Relaxed structures from a DFT study of gaseous ZrCl3(NC4H8); name: trichloro(pyrrolidino)zirconium

They can include metastable forms and fragments. An ion may have rearranged or come apart. Learned potentials proposed many of the starting structures.

The neutral form of ZrCl3(NC4H8) (4 C, 3 Cl, 8 H, 1 N and 1 Zr atoms, singlet), relaxed in ωB97X-D3(BJ):
17
pbc="F F F"
Zr 0.639 1.909 -1.374
Cl -0.61 1.108 -3.201
Cl -0.186 3.946 -0.579
Cl 2.921 1.948 -1.937
C -0.378 -1.637 0.004
C -1.119 -0.884 1.136
C -0.352 0.448 1.299
N 0.404 0.591 0.059
C 0.846 -0.762 -0.302
H -0.087 -2.66 0.287
H -1.013 -1.708 -0.892
H -1.128 -1.452 2.079
H -2.166 -0.697 0.858
H -1.006 1.317 1.457
H 0.35 0.394 2.151
H 1.719 -1.045 0.314
H 1.165 -0.817 -1.359

The cation of ZrCl3(NC4H8) (4 C, 3 Cl, 8 H, 1 N and 1 Zr atoms, charge +1, doublet), relaxed in ωB97X-D3(BJ):
17
pbc="F F F"
Zr 0.928 2.218 -1.274
Cl -0.577 2.39 -2.987
Cl 0.799 3.892 0.28
Cl 3.043 1.626 -1.912
C -0.319 -1.836 0.226
C -0.867 -0.975 1.368
C -0.884 0.426 0.749
N 0.204 0.443 -0.217
C 0.702 -0.906 -0.432
H 0.14 -2.774 0.567
H -1.113 -2.09 -0.494
H -0.19 -0.991 2.236
H -1.863 -1.284 1.71
H -1.813 0.607 0.166
H -0.786 1.275 1.446
H 1.691 -0.949 0.074
H 0.904 -1.073 -1.504

The anion of ZrCl3(NC4H8) (4 C, 3 Cl, 8 H, 1 N and 1 Zr atoms, charge -1, doublet), relaxed in ωB97X-D3(BJ):
17
pbc="F F F"
Zr 0.625 1.935 -1.352
Cl -1.05 0.942 -2.86
Cl -0.058 4.286 -1.344
Cl 3.069 2.077 -1.576
C -0.377 -1.634 -0.035
C -1.148 -0.893 1.086
C -0.288 0.363 1.371
N 0.469 0.58 0.162
C 0.866 -0.751 -0.28
H -0.105 -2.666 0.244
H -0.982 -1.679 -0.952
H -1.288 -1.514 1.988
H -2.147 -0.595 0.732
H -0.889 1.251 1.623
H 0.388 0.165 2.233
H 1.737 -1.121 0.302
H 1.179 -0.747 -1.343

The neutral form of ZrCl2(NC4H8) (4 C, 2 Cl, 8 H, 1 N and 1 Zr atoms, doublet), relaxed in ωB97X-D3(BJ):
16
pbc="F F F"
Zr -1.925 1.574 0.909
Cl -1.211 3.677 1.713
Cl -4.116 0.905 0.333
C 1.524 -0.11 -0.619
C 0.454 -1.109 -1.125
C -0.646 -1.076 -0.046
N -0.494 0.237 0.585
C 0.953 0.431 0.706
H 2.507 -0.581 -0.471
H 1.659 0.711 -1.339
H 0.853 -2.125 -1.263
H 0.045 -0.783 -2.093
H -0.476 -1.869 0.707
H -1.662 -1.212 -0.449
H 1.333 -0.158 1.562
H 1.201 1.488 0.893

The cation of ZrCl2(NC4H8) (4 C, 2 Cl, 8 H, 1 N and 1 Zr atoms, charge +1, singlet), relaxed in ωB97X-D3(BJ):
16
pbc="F F F"
Zr 0.69 2.188 1.441
Cl -1.11 3.6 1.331
Cl 2.735 2.906 0.701
C -1.025 -1.299 -0.329
C 0.289 -1.155 -1.097
C 1.171 -0.404 -0.102
N 0.226 0.536 0.58
C -1.183 0.065 0.348
H -0.943 -2.095 0.428
H -1.886 -1.532 -0.971
H 0.145 -0.552 -2.009
H 0.731 -2.116 -1.392
H 1.586 -1.094 0.65
H 2.001 0.15 -0.564
H -1.69 0.784 -0.314
H -1.737 0.019 1.298

The anion of ZrCl2(NC4H8) (4 C, 2 Cl, 8 H, 1 N and 1 Zr atoms, charge -1, singlet), relaxed in ωB97X-D3(BJ):
16
pbc="F F F"
Zr -1.941 1.631 0.867
Cl -1.097 3.686 1.806
Cl -4.134 0.905 0.176
C 1.506 -0.1 -0.631
C 0.446 -1.122 -1.113
C -0.637 -1.087 -0.009
N -0.495 0.22 0.605
C 0.937 0.428 0.706
H 2.505 -0.55 -0.507
H 1.599 0.727 -1.352
H 0.862 -2.134 -1.251
H 0.013 -0.805 -2.074
H -0.443 -1.891 0.733
H -1.657 -1.239 -0.398
H 1.359 -0.158 1.552
H 1.177 1.488 0.889
